Relaxed structures from a DFT study of these cases:
- the reaction O-H* + MoO2Cl2 → O-MoOCl2(OH)* at a full inhibitor layer of bis(dimethylamino)dimethylsilane (bound by SiMe2(NMe2)2 + H* → SiC4H12N* + C2H7N; 3.1 per nm²), less one molecule per cell, on amorphous Ta2O5 with 4.7 OH per nm²
- the reaction O-H* + MoO2Cl2 → O-MoO2Cl* + HCl at a full inhibitor layer of bis(dimethylamino)dimethylsilane (bound by SiMe2(NMe2)2 + H* → SiC4H12N* + C2H7N; 3.1 per nm²), less one molecule per cell, on amorphous Ta2O5 with 4.7 OH per nm²
- the reaction O-[C4H12NSi]* + MoO2Cl2 → O-MoO2Cl* + [C4H12NSi]Cl at a full inhibitor layer of bis(dimethylamino)dimethylsilane (bound by SiMe2(NMe2)2 + H* → SiC4H12N* + C2H7N; 3.1 per nm²), less one molecule per cell, on amorphous Ta2O5 with 4.7 OH per nm²
- the reaction O-[C4H12NSi]* + MoO2Cl2 → O-MoOCl2(O[C4H12NSi])* at a full inhibitor layer of bis(dimethylamino)dimethylsilane (bound by SiMe2(NMe2)2 + H* → SiC4H12N* + C2H7N; 3.1 per nm²) on amorphous Ta2O5 with 4.7 OH per nm²
- MoO2Cl2 adsorbed on a full inhibitor layer of bis(dimethylamino)dimethylsilane (bound by SiMe2(NMe2)2 + H* → SiC4H12N* + C2H7N; 3.1 per nm²), less one molecule per cell, on amorphous Ta2O5 with 4.7 OH per nm²
- the reaction O-H* + MoO2Cl2 → O-MoO2Cl* + HCl at a full inhibitor layer of bis(dimethylamino)dimethylsilane (bound by SiMe2(NMe2)2 + H* → SiC4H12N* + C2H7N; 3.1 per nm²) on amorphous Ta2O5 with 4.7 OH per nm²
- MoO2Cl2 adsorbed on a full inhibitor layer of bis(dimethylamino)dimethylsilane (bound by SiMe2(NMe2)2 + H* → SiC4H12N* + C2H7N; 3.1 per nm²) on amorphous Ta2O5 with 4.7 OH per nm²

They can include metastable forms and reference structures, such as a clean host or a free molecule. Learned potentials proposed many of the starting structures, and made any amorphous part.

A slab (C16Cl2H56MoN4O68Si4Ta24), relaxed in r2SCAN+rVV10 with the first 49 atoms held:
175
Lattice="11.1278 0 0 -0.443 11.4116 0 0 0 32.5" pbc="T T F"
H 3.724 9.519 6
H 2.882 7.387 6.176
O 2.842 9.295 6.318
O 2.924 6.495 6.567
H 0.595 9.244 6.573
H 1.854 0.684 7.546
O 0.745 9.534 7.479
H 6.773 5.905 7.679
O 9.882 7.999 7.74
O 7.698 6.181 7.752
O 4.599 10.291 7.785
O 2.536 0.328 8.125
O 4.84 5.154 8.054
Ta 2.679 9.712 8.248
Ta 3.183 6.081 8.387
O 7.596 0.341 8.471
O 9.711 10.951 8.577
H 5.228 4.593 8.747
O 1.61 5.16 8.701
O 10.525 2.332 8.774
O 10.202 5.142 8.752
Ta 9.133 6.652 8.841
O 3.209 7.957 8.753
Ta 5.841 0.005 9.033
O 1.934 2.64 8.963
Ta 10.502 9.309 9.037
O 4.866 1.625 9.154
Ta 9.224 1.087 9.33
Ta 0.371 3.85 9.551
O 7.918 2.576 9.663
O 1.227 9.525 9.707
Ta 3.028 1.444 9.814
O 8.508 8.423 9.819
O 3.427 10.754 9.916
O -0.254 7.551 10.129
O 3.652 5.793 10.381
O 8.093 5.995 10.474
O 5.946 4.169 10.618
O 5.814 10.594 10.649
Ta 7.89 4.029 10.814
O 9.86 3.814 10.904
O 9.649 0.663 11.041
O 5.704 8.032 10.97
O 10.435 9.963 11.014
O 1.763 1.004 11.234
O 3.557 2.826 11.165
O 1.224 3.877 11.188
Ta 7.494 7.897 11.373
O 2.809 8.551 11.393
Ta 4.348 4.622 11.539
Ta 0.814 8.443 11.554
Ta 4.36 9.538 11.695
Ta 0.232 0 12.209
O 1.326 6.747 12.425
O -0.026 2.034 12.521
O 7.753 9.381 12.467
O 8.004 3.512 12.581
Ta 1.95 2.728 12.666
O 0.99 9.991 12.727
O 3.75 11.151 12.728
O 10.311 8.061 12.792
O 2.947 4.558 12.943
O 5.383 5.488 12.891
Ta 10.038 3.57 12.98
O 9.994 5.413 12.954
O 7.721 6.776 12.975
O 4.752 8.906 13.414
O 1.742 0.948 13.673
O 3.713 2.333 13.726
O 9.696 11.148 13.665
O 0.807 3.888 13.804
Ta 1.782 5.854 14.001
Ta 9.672 6.938 14.109
H 4.246 2.989 14.196
Ta 8.235 10.109 14.197
Ta 6.556 5.88 14.322
O 6.736 11.173 14.289
Ta 3.481 0.325 14.355
O 3.013 7.085 14.547
O 9.424 3.098 14.719
O 0.195 6.506 14.947
O 8.591 8.36 14.911
O 6.348 4.136 15.124
O 8.362 5.607 15.139
H -0.263 9.73 15.096
O 2.914 10.02 15.12
O 5.672 7.141 15.275
Ta 4.179 8.526 15.326
O 4.971 0.762 15.525
O 2.615 4.638 15.622
Ta 8.03 3.603 15.886
O 2.455 1.729 16.026
Ta 6.603 0.079 16.221
H 10.716 1.386 16.184
O 7.457 1.877 16.222
C -0.242 9.692 16.185
O 5.436 9.686 16.153
O 8.158 10.639 16.234
H 0.72 10.135 16.45
H -0.206 8.645 16.489
Mo 2.068 3.313 16.669
O 0.402 3.545 16.76
O 3.471 7.888 17.041
H 9.502 6.805 17.097
Si 9.592 10.673 17.12
C 10.587 1.003 17.197
H 4.184 6.37 17.225
H -0.167 5.893 17.494
O 8.533 4.147 17.601
Cl 4.897 5.312 17.59
H 0.425 1.076 17.7
H 9.876 1.642 17.723
C 10.087 6.387 17.921
H 2.361 10.528 17.985
O 6.446 0.172 18.121
H 7.983 8.617 18.123
H 1.054 9.396 18.329
H 5.547 2.922 18.396
H 10.418 7.221 18.533
H 6.999 6.588 18.668
Si 3.237 8.317 18.653
C 2.037 9.729 18.657
N 9.32 10.121 18.706
Cl 2.733 3.187 18.834
Si 8.978 5.207 18.825
H 5.353 9.573 18.822
H -0.108 3.297 18.944
H 7.18 3.072 19.035
H 5.6 7.847 18.98
C 8.394 9.068 19.029
C 6.179 2.715 19.26
C 4.944 8.668 19.264
H 3.701 0.611 19.478
C 7.466 6.04 19.484
H 11.059 0.091 19.624
Si 6.154 0.903 19.592
H 8.891 8.285 19.611
H 7.556 9.447 19.624
N 2.594 7.105 19.701
H 1.927 10.142 19.66
H 0.656 7.926 19.795
H 6.739 5.317 19.852
C 9.931 10.697 19.885
C 10.83 3.504 19.994
H 5.783 3.282 20.106
N 9.651 4.331 20.14
H 4.444 6.166 20.09
C 4.474 0.424 20.221
H 0.747 6.216 20.225
H 7.688 6.748 20.281
C 1.27 7.178 20.289
H 0.591 3.988 20.418
H 4.967 8.74 20.353
H 10.504 9.94 20.44
H 10.7 2.545 20.512
C 3.454 6.273 20.526
H 3.951 10.802 20.548
H 3.031 5.268 20.629
H 9.164 11.099 20.552
H 8.354 2.365 20.7
N 7.305 0.542 20.831
H 4.261 1.064 21.085
H 6.058 10.077 21.344
C 8.083 1.608 21.433
H 1.332 7.451 21.354
C 9.428 4.698 21.527
H 3.559 6.694 21.538
H 8.46 5.174 21.662
C 6.632 10.887 21.788
H 9.01 1.208 21.863
H 10.208 5.376 21.905
H 7.587 10.465 22.127
H 9.45 3.801 22.157
H 7.539 2.103 22.256
H 6.094 11.242 22.681

A slab (C16ClH55MoN4O68Si4Ta24), relaxed in r2SCAN+rVV10 with the first 49 atoms held:
173
Lattice="11.1278 0 0 -0.443 11.4116 0 0 0 32.5" pbc="T T F"
H 3.724 9.519 6
H 2.882 7.387 6.176
O 2.842 9.295 6.318
O 2.924 6.495 6.567
H 0.595 9.244 6.573
H 1.854 0.684 7.546
O 0.745 9.534 7.479
H 6.773 5.905 7.679
O 9.882 7.999 7.74
O 7.698 6.181 7.752
O 4.599 10.291 7.785
O 2.536 0.328 8.125
O 4.84 5.154 8.054
Ta 2.679 9.712 8.248
Ta 3.183 6.081 8.387
O 7.596 0.341 8.471
O 9.711 10.951 8.577
H 5.228 4.593 8.747
O 1.61 5.16 8.701
O 10.525 2.332 8.774
O 10.202 5.142 8.752
Ta 9.133 6.652 8.841
O 3.209 7.957 8.753
Ta 5.841 0.005 9.033
O 1.934 2.64 8.963
Ta 10.502 9.309 9.037
O 4.866 1.625 9.154
Ta 9.224 1.087 9.33
Ta 0.371 3.85 9.551
O 7.918 2.576 9.663
O 1.227 9.525 9.707
Ta 3.028 1.444 9.814
O 8.508 8.423 9.819
O 3.427 10.754 9.916
O -0.254 7.551 10.129
O 3.652 5.793 10.381
O 8.093 5.995 10.474
O 5.946 4.169 10.618
O 5.814 10.594 10.649
Ta 7.89 4.029 10.814
O 9.86 3.814 10.904
O 9.649 0.663 11.041
O 5.704 8.032 10.97
O 10.435 9.963 11.014
O 1.763 1.004 11.234
O 3.557 2.826 11.165
O 1.224 3.877 11.188
Ta 7.494 7.897 11.373
O 2.809 8.551 11.393
Ta 4.346 4.619 11.539
Ta 0.818 8.449 11.545
Ta 4.38 9.51 11.695
Ta 0.232 0.002 12.207
O 1.303 6.739 12.39
O -0.025 2.038 12.525
O 7.758 9.391 12.452
O 8 3.517 12.582
Ta 1.941 2.738 12.673
O 0.995 9.998 12.725
O 3.761 11.168 12.683
O 10.3 8.072 12.781
O 2.938 4.568 12.936
O 9.984 5.426 12.948
O 5.378 5.467 12.911
Ta 10.042 3.583 12.973
O 7.697 6.794 12.984
O 4.772 8.916 13.408
O 1.733 0.95 13.691
O 9.701 11.147 13.668
O 3.675 2.343 13.755
O 0.804 3.902 13.809
Ta 1.778 5.882 13.983
Ta 9.664 6.956 14.098
H 4.215 2.991 14.226
Ta 8.226 10.125 14.181
O 6.729 11.198 14.243
Ta 3.481 0.301 14.29
Ta 6.527 5.898 14.347
O 3 7.146 14.468
O 9.423 3.104 14.701
O 0.19 6.536 14.934
O 8.587 8.38 14.905
O 8.349 5.61 15.119
O 2.9 10.024 15.093
O 6.303 4.197 15.233
H -0.219 9.844 15.189
O 5.632 7.115 15.344
Ta 4.141 8.516 15.367
O 4.938 0.78 15.481
O 2.617 4.773 15.618
Ta 8.032 3.615 15.867
O 2.362 1.908 16.13
O 5.436 9.701 16.126
Ta 6.57 0.096 16.162
H 10.7 1.433 16.16
O 7.449 1.893 16.166
O 8.137 10.668 16.214
C -0.257 9.739 16.274
H -0.275 8.678 16.517
H 0.699 10.131 16.623
Mo 1.968 3.503 16.688
O 0.296 3.74 16.762
O 3.387 7.971 17.022
H 9.142 7.088 17.092
Si 9.545 10.735 17.139
C 10.543 1.071 17.178
H 10.692 6.283 17.392
O 8.584 4.15 17.566
H 0.368 1.163 17.703
H 9.815 1.716 17.671
H 5.398 3.052 17.885
C 9.784 6.659 17.867
O 6.359 0.261 18.051
H 7.747 8.824 18.197
H 1.958 10.33 18.315
H 6.53 6.085 18.43
H 10.043 7.477 18.542
H 0.832 9.007 18.592
H 6.944 3.241 18.71
Si 8.842 5.319 18.732
Si 3.184 8.205 18.659
N 9.205 10.232 18.738
C 5.915 2.921 18.839
Cl 2.718 3.653 18.806
H 5.095 9.748 18.793
H 3.472 0.723 18.92
H 10.744 3.228 18.942
H 5.6 8.082 18.916
C 1.796 9.419 18.89
C 8.136 9.33 19.083
C 4.837 8.79 19.237
C 7.192 5.961 19.293
Si 5.86 1.154 19.362
H 0.714 6.927 19.35
H 11.006 0.155 19.643
H 5.436 3.573 19.569
N 2.795 6.826 19.621
H 7.306 9.865 19.555
C 4.128 0.643 19.79
H 7.269 6.927 19.789
H 8.491 8.568 19.791
H 1.722 9.695 19.945
C 9.733 10.911 19.905
C 10.533 3.464 19.982
H 6.717 5.264 19.981
N 9.582 4.552 20.072
C 1.441 6.601 20.086
H 4.768 6.346 20.172
H 3.616 11.039 20.174
H 1.272 5.535 20.26
H 4.884 8.86 20.325
H 9.399 0.102 20.396
H 10.147 2.559 20.468
H 0.352 3.72 20.471
H 3.742 1.32 20.557
H 7.822 2.836 20.649
C 3.756 6.283 20.562
H 10.108 10.181 20.634
N 6.865 0.96 20.751
H 3.54 5.228 20.762
H 1.233 7.129 21.033
H 5.682 10.465 21.232
C 7.56 2.067 21.374
C 9.43 5.055 21.422
H 8.689 5.854 21.464
H 3.727 6.807 21.532
C 6.205 11.297 21.699
H 8.491 1.717 21.839
H 10.378 5.452 21.811
H 9.104 4.259 22.106
H 7.162 10.915 22.077
H 6.961 2.534 22.174
H 6.057 0.216 22.567

A slab (C16H56N4O66Si4Ta24), relaxed in r2SCAN+rVV10 with the first 49 atoms held:
170
Lattice="11.1278 0 0 -0.443 11.4116 0 0 0 30" pbc="T T F"
H 3.724 9.519 6
H 2.882 7.387 6.176
O 2.842 9.295 6.318
O 2.924 6.495 6.567
H 0.595 9.244 6.573
H 1.854 0.684 7.546
O 0.745 9.534 7.479
H 6.773 5.905 7.679
O 9.882 7.999 7.74
O 7.698 6.181 7.752
O 4.599 10.291 7.785
O 2.536 0.328 8.125
O 4.84 5.154 8.054
Ta 2.679 9.712 8.248
Ta 3.183 6.081 8.387
O 7.596 0.341 8.471
O 9.711 10.951 8.577
H 5.228 4.593 8.747
O 1.61 5.16 8.701
O 10.525 2.332 8.774
O 10.202 5.142 8.752
Ta 9.133 6.652 8.841
O 3.209 7.957 8.753
Ta 5.841 0.005 9.033
O 1.934 2.64 8.963
Ta 10.502 9.309 9.037
O 4.866 1.625 9.154
Ta 9.224 1.087 9.33
Ta 0.371 3.85 9.551
O 7.918 2.576 9.663
O 1.227 9.525 9.707
Ta 3.028 1.444 9.814
O 8.508 8.423 9.819
O 3.427 10.754 9.916
O -0.254 7.551 10.129
O 3.652 5.793 10.381
O 8.093 5.995 10.474
O 5.946 4.169 10.618
O 5.814 10.594 10.649
Ta 7.89 4.029 10.814
O 9.86 3.814 10.904
O 9.649 0.663 11.041
O 5.704 8.032 10.97
O 10.435 9.963 11.014
O 1.763 1.004 11.234
O 3.557 2.826 11.165
O 1.224 3.877 11.188
Ta 7.494 7.897 11.373
O 2.809 8.551 11.393
Ta 0.813 8.47 11.534
Ta 4.332 4.613 11.554
Ta 4.383 9.505 11.612
Ta 0.222 0.014 12.216
O 1.289 6.762 12.395
O 7.745 9.397 12.446
O -0.047 2.035 12.549
O 3.795 11.2 12.518
O 8.008 3.54 12.594
Ta 1.946 2.715 12.719
O 1.015 10.011 12.699
O 10.299 8.091 12.775
O 5.396 5.509 12.872
Ta 10.05 3.606 12.979
O 2.938 4.608 12.982
O 9.998 5.449 12.962
O 7.726 6.816 12.988
O 4.789 8.937 13.34
O 3.534 2.302 13.734
O 9.705 11.108 13.682
O 1.614 0.871 13.764
O 0.797 3.922 13.825
Ta 1.73 5.892 13.962
Ta 3.472 0.354 14.079
Ta 9.653 6.994 14.101
Ta 8.193 10.157 14.171
O 6.714 11.28 14.166
Ta 6.524 5.921 14.321
O 2.999 7.102 14.497
O 9.426 3.158 14.737
O 8.613 8.438 14.928
O 0.165 6.591 14.959
O 2.893 10.055 14.971
O 8.348 5.641 15.148
O 6.273 4.257 15.249
Ta 4.13 8.61 15.214
O 5.627 7.146 15.285
O 4.816 0.788 15.446
H 0.022 10.006 15.483
H 2.862 4.066 15.716
Ta 7.987 3.65 15.857
O 2.287 4.826 15.877
O 5.499 9.716 15.949
Ta 6.478 0.157 16.042
O 7.362 1.93 16.112
H 10.651 1.612 16.233
O 8.14 10.793 16.162
C -0.255 9.827 16.525
H 10.679 8.759 16.642
H 2.597 5.285 16.741
H 5.035 5.822 17.034
O 3.474 8.128 16.951
H 0.637 10.059 17.117
C 10.524 1.225 17.249
Si 9.472 10.889 17.159
H 4.495 4.188 17.447
H 10.061 6.497 17.489
O 8.424 4.055 17.626
H 0.374 1.269 17.736
H 3.455 1.594 17.717
H 0.091 5.197 17.662
H 9.834 1.875 17.789
C 4.598 5.212 17.823
O 6.181 0.196 17.932
H 7.606 8.952 17.875
N 3.282 5.747 18.201
C 10.487 5.796 18.211
H 2.66 11.388 18.309
Si 3.352 7.507 18.436
C 3.502 0.953 18.602
H 0.955 8.091 18.615
H 6.133 3.085 18.663
H 5.284 5.186 18.676
H 8.988 8.218 18.725
C 8.271 9.054 18.736
N 8.943 10.342 18.713
H 5.753 7.727 18.821
H 2.657 3.914 19.011
Si 9.129 4.781 18.952
H -0.121 6.373 18.974
H 7.374 6.463 18.999
H 0.406 3.327 19.063
Si 5.279 0.811 19.153
C 2.744 4.963 19.31
C 1.828 8.165 19.263
H 2.847 1.381 19.366
C 4.864 7.944 19.411
C 6.046 2.459 19.549
H 2.003 9.228 19.455
H 1.756 5.32 19.59
H 4.874 9.019 19.618
H 7.665 8.954 19.642
C 7.797 5.793 19.747
C 9.841 10.483 19.842
H 10.419 11.405 19.76
H 7.061 2.289 19.915
H 10.552 9.646 19.922
C -0.055 3.101 20.022
H 11.021 2.01 20.116
N 9.756 3.692 20.118
H 6.984 5.173 20.128
H 3.397 4.997 20.196
H 1.604 7.697 20.224
H 5.492 3.008 20.316
H 4.941 7.402 20.358
H 7.016 11.125 20.355
N 4.928 11.178 20.516
H 8.178 6.405 20.567
H 0.606 3.468 20.822
H 9.278 10.523 20.784
H 2.879 11.072 20.942
C 6.234 10.936 21.096
C 9.094 3.314 21.349
H 8.937 2.227 21.401
H 8.124 3.798 21.442
H 6.326 9.889 21.416
C 3.841 10.878 21.417
H 3.86 9.818 21.708
H 6.866 0.157 21.978
H 9.701 3.599 22.22
H 4.331 0.059 22.343

A slab (C16Cl2H56MoN4O68Si4Ta24), relaxed in r2SCAN+rVV10 with the first 49 atoms held:
175
Lattice="11.1278 0 0 -0.443 11.4116 0 0 0 32.5" pbc="T T F"
H 3.724 9.519 6
H 2.882 7.387 6.176
O 2.842 9.295 6.318
O 2.924 6.495 6.567
H 0.595 9.244 6.573
H 1.854 0.684 7.546
O 0.745 9.534 7.479
H 6.773 5.905 7.679
O 9.882 7.999 7.74
O 7.698 6.181 7.752
O 4.599 10.291 7.785
O 2.536 0.328 8.125
O 4.84 5.154 8.054
Ta 2.679 9.712 8.248
Ta 3.183 6.081 8.387
O 7.596 0.341 8.471
O 9.711 10.951 8.577
H 5.228 4.593 8.747
O 1.61 5.16 8.701
O 10.525 2.332 8.774
O 10.202 5.142 8.752
Ta 9.133 6.652 8.841
O 3.209 7.957 8.753
Ta 5.841 0.005 9.033
O 1.934 2.64 8.963
Ta 10.502 9.309 9.037
O 4.866 1.625 9.154
Ta 9.224 1.087 9.33
Ta 0.371 3.85 9.551
O 7.918 2.576 9.663
O 1.227 9.525 9.707
Ta 3.028 1.444 9.814
O 8.508 8.423 9.819
O 3.427 10.754 9.916
O -0.254 7.551 10.129
O 3.652 5.793 10.381
O 8.093 5.995 10.474
O 5.946 4.169 10.618
O 5.814 10.594 10.649
Ta 7.89 4.029 10.814
O 9.86 3.814 10.904
O 9.649 0.663 11.041
O 5.704 8.032 10.97
O 10.435 9.963 11.014
O 1.763 1.004 11.234
O 3.557 2.826 11.165
O 1.224 3.877 11.188
Ta 7.494 7.897 11.373
O 2.809 8.551 11.393
Ta 4.336 4.611 11.545
Ta 0.795 8.461 11.558
Ta 4.357 9.529 11.617
Ta 0.211 0.015 12.225
O -0.048 2.035 12.522
O 1.374 6.803 12.491
O 7.756 9.374 12.475
O 7.998 3.539 12.586
O 3.747 11.148 12.599
Ta 1.939 2.704 12.693
O 0.999 10 12.709
O 10.318 8.071 12.791
O 2.923 4.615 12.923
O 9.99 5.448 12.911
O 5.381 5.494 12.891
Ta 10.053 3.6 12.97
O 7.711 6.798 12.982
O 4.741 8.917 13.403
O 1.61 0.877 13.737
O 3.538 2.316 13.725
O 9.665 11.137 13.664
O 0.79 3.926 13.8
Ta 1.79 5.855 14.021
Ta 9.663 6.937 14.1
Ta 3.462 0.385 14.172
Ta 8.216 10.105 14.215
Ta 6.526 5.896 14.327
O 6.689 11.127 14.252
O 9.422 3.117 14.695
O 2.939 7.106 14.78
O 8.616 8.374 14.938
O 0.173 6.486 14.95
H 3.149 3.675 15.08
O 8.366 5.614 15.109
O 2.913 10.053 15.059
Ta 4.172 8.616 15.212
H -0.228 9.993 15.22
O 6.31 4.227 15.254
O 5.635 7.16 15.263
O 4.953 0.774 15.355
O 2.766 4.458 15.522
Ta 8.025 3.623 15.862
Ta 6.514 0.137 16.151
O 7.442 1.889 16.157
O 5.377 9.703 16.196
H 10.701 1.556 16.293
C -0.252 9.895 16.305
O 8.096 10.689 16.252
H -0.225 8.833 16.552
H 0.688 10.338 16.637
Cl 2.557 1.824 16.749
O 0.143 4.05 16.689
H 10.305 6.516 17.101
H 2.97 7.101 17.15
Mo 1.73 4.092 17.209
H 7.175 7.173 17.239
O 3.497 7.938 17.246
Si 9.498 10.818 17.175
C 10.412 1.183 17.277
H 5.061 3.074 17.452
O 2.057 5.745 17.51
O 8.532 4.193 17.565
H 9.602 1.797 17.668
H 6.19 5.78 17.676
H 0.143 1.316 17.935
O 6.077 0.427 17.985
C 6.969 6.456 18.036
C 10.059 6.553 18.163
H 7.384 9.242 18.213
H 2.108 10.525 18.196
H 9.901 7.6 18.441
C 5.419 3.127 18.483
H 6.363 3.668 18.491
Si 8.528 5.579 18.533
H 0.955 9.227 18.538
H -0.186 6.196 18.692
N 9.159 10.209 18.748
H 6.561 7.015 18.872
Si 3.257 8.47 18.865
C 1.886 9.691 18.864
H 5.232 9.961 18.928
H 4.701 3.702 19.073
C 7.976 9.469 19.098
Si 5.614 1.436 19.233
H 3.199 0.993 19.321
H 8.185 2.559 19.3
Cl 1.577 3.395 19.421
H 4.545 6.052 19.413
C 4.838 9.139 19.517
H 5.599 8.366 19.583
H 8.223 8.521 19.599
H 8.711 0.91 19.655
H -0.343 11.184 19.668
N 2.794 7.122 19.824
H 7.348 10.047 19.788
H 1.737 10.095 19.865
C 9.986 10.481 19.904
C 4.019 0.935 20.035
C 8.178 1.777 20.06
N 8.475 5.213 20.203
C 3.829 6.189 20.225
H 6.381 5.224 20.332
H 0.849 7.73 20.343
H 10.445 9.562 20.296
H 10.557 5.019 20.422
H 3.393 5.212 20.448
N 6.818 1.457 20.456
H 4.658 9.492 20.537
H 3.586 11.353 20.475
H 9.388 10.913 20.718
H 3.804 1.658 20.828
C 1.681 7.159 20.752
H 8.744 2.152 20.92
H 1.326 6.143 20.943
C 7.251 5.032 20.956
C 9.651 5.001 21.022
H 4.383 6.526 21.116
H 7.158 4.007 21.34
H 9.614 4.027 21.526
H 6.831 11.135 21.613
C 6.755 0.692 21.683
H 1.956 7.601 21.724
H 7.215 5.721 21.811
H 9.734 5.771 21.802
H 5.722 0.499 21.967
H 7.228 1.252 22.5

A slab (C16H56N4O66Si4Ta24), relaxed in r2SCAN+rVV10 with the first 49 atoms held:
170
Lattice="11.1278 0 0 -0.443 11.4116 0 0 0 30" pbc="T T F"
H 3.724 9.519 6
H 2.882 7.387 6.176
O 2.842 9.295 6.318
O 2.924 6.495 6.567
H 0.595 9.244 6.573
H 1.854 0.684 7.546
O 0.745 9.534 7.479
H 6.773 5.905 7.679
O 9.882 7.999 7.74
O 7.698 6.181 7.752
O 4.599 10.291 7.785
O 2.536 0.328 8.125
O 4.84 5.154 8.054
Ta 2.679 9.712 8.248
Ta 3.183 6.081 8.387
O 7.596 0.341 8.471
O 9.711 10.951 8.577
H 5.228 4.593 8.747
O 1.61 5.16 8.701
O 10.525 2.332 8.774
O 10.202 5.142 8.752
Ta 9.133 6.652 8.841
O 3.209 7.957 8.753
Ta 5.841 0.005 9.033
O 1.934 2.64 8.963
Ta 10.502 9.309 9.037
O 4.866 1.625 9.154
Ta 9.224 1.087 9.33
Ta 0.371 3.85 9.551
O 7.918 2.576 9.663
O 1.227 9.525 9.707
Ta 3.028 1.444 9.814
O 8.508 8.423 9.819
O 3.427 10.754 9.916
O -0.254 7.551 10.129
O 3.652 5.793 10.381
O 8.093 5.995 10.474
O 5.946 4.169 10.618
O 5.814 10.594 10.649
Ta 7.89 4.029 10.814
O 9.86 3.814 10.904
O 9.649 0.663 11.041
O 5.704 8.032 10.97
O 10.435 9.963 11.014
O 1.763 1.004 11.234
O 3.557 2.826 11.165
O 1.224 3.877 11.188
Ta 7.494 7.897 11.373
O 2.809 8.551 11.393
Ta 0.813 8.469 11.541
Ta 4.328 4.611 11.55
Ta 4.387 9.492 11.612
Ta 0.21 0.023 12.22
O 1.308 6.777 12.436
O -0.056 2.048 12.535
O 7.738 9.391 12.457
O 3.754 11.172 12.478
O 8.014 3.559 12.599
Ta 1.942 2.714 12.719
O 1.028 10.026 12.696
O 5.391 5.541 12.845
O 10.309 8.097 12.779
Ta 10.055 3.62 12.98
O 2.94 4.599 12.983
O 10.026 5.459 12.962
O 7.746 6.811 12.976
O 4.784 8.946 13.358
O 3.517 2.24 13.683
O 9.688 11.108 13.686
O 1.558 0.871 13.774
O 0.809 3.913 13.87
Ta 3.41 0.29 14.034
Ta 1.754 5.884 13.993
Ta 9.662 7.003 14.108
Ta 8.172 10.166 14.181
O 6.689 11.281 14.16
Ta 6.536 5.915 14.285
O 3.025 7.084 14.532
O 9.419 3.146 14.729
O 8.618 8.449 14.929
O 0.166 6.6 14.969
O 2.894 10.026 15.017
O 8.351 5.635 15.12
O 6.284 4.224 15.168
O 5.68 7.173 15.246
Ta 4.163 8.595 15.244
O 4.841 0.767 15.264
H -0.046 10.075 15.711
Ta 7.977 3.651 15.834
O 2.331 4.884 15.937
Ta 6.433 0.193 16.032
H 2.172 3.936 16.016
O 5.488 9.739 16.02
H 10.75 1.559 16.156
O 7.371 1.934 16.179
O 8.066 10.816 16.18
H 2.715 1.49 16.736
C 10.719 9.85 16.719
H 2.875 5.172 16.751
H 10.454 8.797 16.76
H 3.949 2.745 16.914
O 3.576 8.005 16.978
C 10.512 1.292 17.19
H 5.527 6.004 17.155
Si 9.343 10.993 17.239
H 10.107 6.691 17.252
H 0.44 10.006 17.39
C 3.311 2.05 17.464
H 9.843 2.047 17.603
O 8.418 4.163 17.579
H 5.317 4.302 17.611
H 8.461 7.204 17.638
O 5.715 0.428 17.824
H 0.321 1.327 17.755
H 2.649 10.183 17.85
C 5.184 5.335 17.942
H 2.604 2.613 18.08
C 9.378 6.788 18.062
H 7.186 9.383 18.122
N 3.763 5.586 18.229
H 1.022 6.786 18.339
H 0.257 4.205 18.393
Si 3.406 7.308 18.431
Si 4.287 0.839 18.513
Si 9.096 5.102 18.761
H 5.817 5.483 18.824
H 9.789 7.501 18.778
N 8.662 10.721 18.795
C 2.708 10.794 18.753
H 1.264 8.422 18.943
C 1.64 7.4 18.997
H 1.701 11.168 18.971
C 7.638 9.731 19.052
C 10.699 4.281 19.242
H 4.879 9.064 19.327
H 3.856 3.836 19.389
C 3.397 4.823 19.434
H 2.316 4.714 19.517
H 7.235 3.208 19.63
H 10.525 3.272 19.627
C 4.63 8.048 19.635
H 8.034 8.855 19.586
H 3.005 10.158 19.587
H 5.566 7.483 19.654
H 6.841 10.157 19.671
H 10.511 0.516 19.784
H 0.063 4.86 20.028
H 1.512 7.044 20.021
C 9.32 11.163 20.004
H 6.662 0.894 20.101
N 4.668 1.534 20.06
N 7.961 5.131 20.053
H 2.667 2.097 20.406
H 3.772 5.301 20.354
C 7.328 3.897 20.471
H 9.826 10.336 20.528
H 9.039 0.185 20.708
H 4.242 8.089 20.656
C 5.816 1.008 20.778
H 6.312 4.091 20.84
H 8.569 7.001 20.79
C 3.551 1.767 20.958
C 8.073 6.091 21.131
H 5.612 0.029 21.246
H 7.885 3.393 21.276
H 3.272 0.863 21.524
H 7.078 6.374 21.499
H 6.105 1.695 21.582
H 3.798 2.55 21.685
H 8.639 5.694 21.988
